Relaxed structures: I41/amd Sn(100) on P6/mmm LaGa2(10-11)

4 cells of Sn(100) on 3 of LaGa2(10-11), with [012] along [1-10-1]; the film is strained by +0.9% and −0.7% in the plane and +0.0% along its normal. The learned potential PET-MAD placed the film on the substrate, for up to three pairs of terminations. DFT then relaxed up to 6 Å on each side of the interface, with the rest of the substrate held and the rest of the film rigid, and the same atoms of each slab alone.

The interface (Ga30La15Sn32), relaxed in r2SCAN+rVV10:
77
Lattice="-6.4247 -5.7984 0 6.4247 -5.7984 0 0 0 36" pbc="T T F"
Ga -2.148 -7.488 6.543
Ga 2.135 -7.488 6.543
Ga -0.006 -1.689 6.543
La -0.004 -9.696 6.785
La -2.146 -3.897 6.785
La 2.137 -3.897 6.785
Ga -4.289 -6.402 7.195
Ga -0.006 -6.402 7.195
Ga 4.277 -6.402 7.195
Ga -4.288 -4.635 9.048
Ga -0.005 -4.635 9.048
Ga 4.278 -4.635 9.048
La -2.137 -7.13 9.698
La 2.146 -7.13 9.698
La 0.005 -1.331 9.698
Ga -0.005 -9.629 10.035
Ga -2.147 -3.83 10.035
Ga 2.136 -3.83 10.035
Ga 0 -8.04 11.952
Ga -2.142 -2.242 11.952
Ga 2.142 -2.242 11.952
La -4.283 -4.746 12.428
La 0 -4.746 12.428
La 4.283 -4.746 12.428
Ga -2.142 -7.25 12.903
Ga 2.142 -7.249 12.903
Ga 0 -1.451 12.903
Ga 0 -11.481 14.799
Ga 2.142 -5.656 14.796
Ga -2.14 -5.647 14.795
La 0.001 -8.166 15.263
La 2.156 -2.352 15.28
La -2.155 -2.343 15.309
Ga -4.289 -4.856 15.716
Ga 4.289 -4.857 15.715
Ga 0 -4.9 15.771
Ga -2.121 -9.099 17.638
Ga 2.141 -9.067 17.626
Ga -0.013 -3.215 17.566
La 0.026 -11.52 18.094
La 2.17 -5.695 18.147
La -2.195 -5.702 18.157
Ga -0.002 -7.942 18.287
Ga 2.151 -2.273 18.404
Ga -2.136 -2.215 18.502
Sn -1.642 -9.823 20.537
Sn 1.715 -9.796 20.512
Sn -0.489 -6.954 20.853
Sn -3.795 -6.878 20.908
Sn -1.439 -3.959 20.86
Sn 1.617 -3.952 20.892
Sn 2.739 -7.048 21.053
Sn -0.507 -1.112 21.132
Sn 1.149 -9.91 23.758
Sn -2.993 -7.003 23.828
Sn 0.209 -6.991 23.777
Sn -2.098 -4.13 23.775
Sn 1.181 -4.099 23.823
Sn 4.387 -4.134 23.764
Sn 3.421 -7.01 23.885
Sn 0.268 -1.185 23.932
Sn -1.327 -9.926 26.814
Sn -3.817 -7.022 26.813
Sn -0.605 -7.022 26.813
Sn 2.607 -7.022 26.813
Sn -4.54 -4.127 26.814
Sn -1.327 -4.127 26.814
Sn 1.885 -4.127 26.814
Sn -0.605 -1.224 26.813
Sn 1.041 -9.918 29.687
Sn -2.992 -7.022 29.688
Sn 0.22 -7.022 29.688
Sn 3.433 -7.022 29.688
Sn -2.171 -4.12 29.687
Sn 1.041 -4.12 29.687
Sn 4.253 -4.12 29.687
Sn 0.22 -1.223 29.688

The strained slab of I41/amd Sn(100) alone (Sn32), relaxed in r2SCAN+rVV10:
32
Lattice="-6.4247 -5.7984 0 6.4247 -5.7984 0 0 0 22.4" pbc="T T F"
Sn -1.763 -9.819 6.695
Sn 1.45 -9.816 6.695
Sn -1.763 -4.02 6.695
Sn 1.45 -4.018 6.695
Sn -4.125 -6.917 6.881
Sn -0.913 -6.919 6.882
Sn 2.3 -6.917 6.883
Sn -0.911 -1.121 6.881
Sn -1.951 -9.817 9.666
Sn 1.262 -9.816 9.666
Sn -2.826 -6.918 9.675
Sn 0.387 -6.917 9.676
Sn 3.599 -6.918 9.676
Sn -1.95 -4.018 9.666
Sn 1.262 -4.017 9.666
Sn 0.386 -1.118 9.675
Sn -1.356 -9.818 12.674
Sn 1.856 -9.818 12.674
Sn -3.846 -6.915 12.673
Sn -0.634 -6.915 12.673
Sn 2.579 -6.915 12.673
Sn -1.356 -4.02 12.674
Sn 1.856 -4.02 12.674
Sn -0.634 -1.117 12.673
Sn 1.012 -9.811 15.546
Sn -3.021 -6.914 15.548
Sn 0.191 -6.914 15.548
Sn 3.404 -6.914 15.548
Sn -2.2 -4.013 15.546
Sn 1.012 -4.013 15.546
Sn 4.224 -4.013 15.546
Sn 0.191 -1.116 15.548
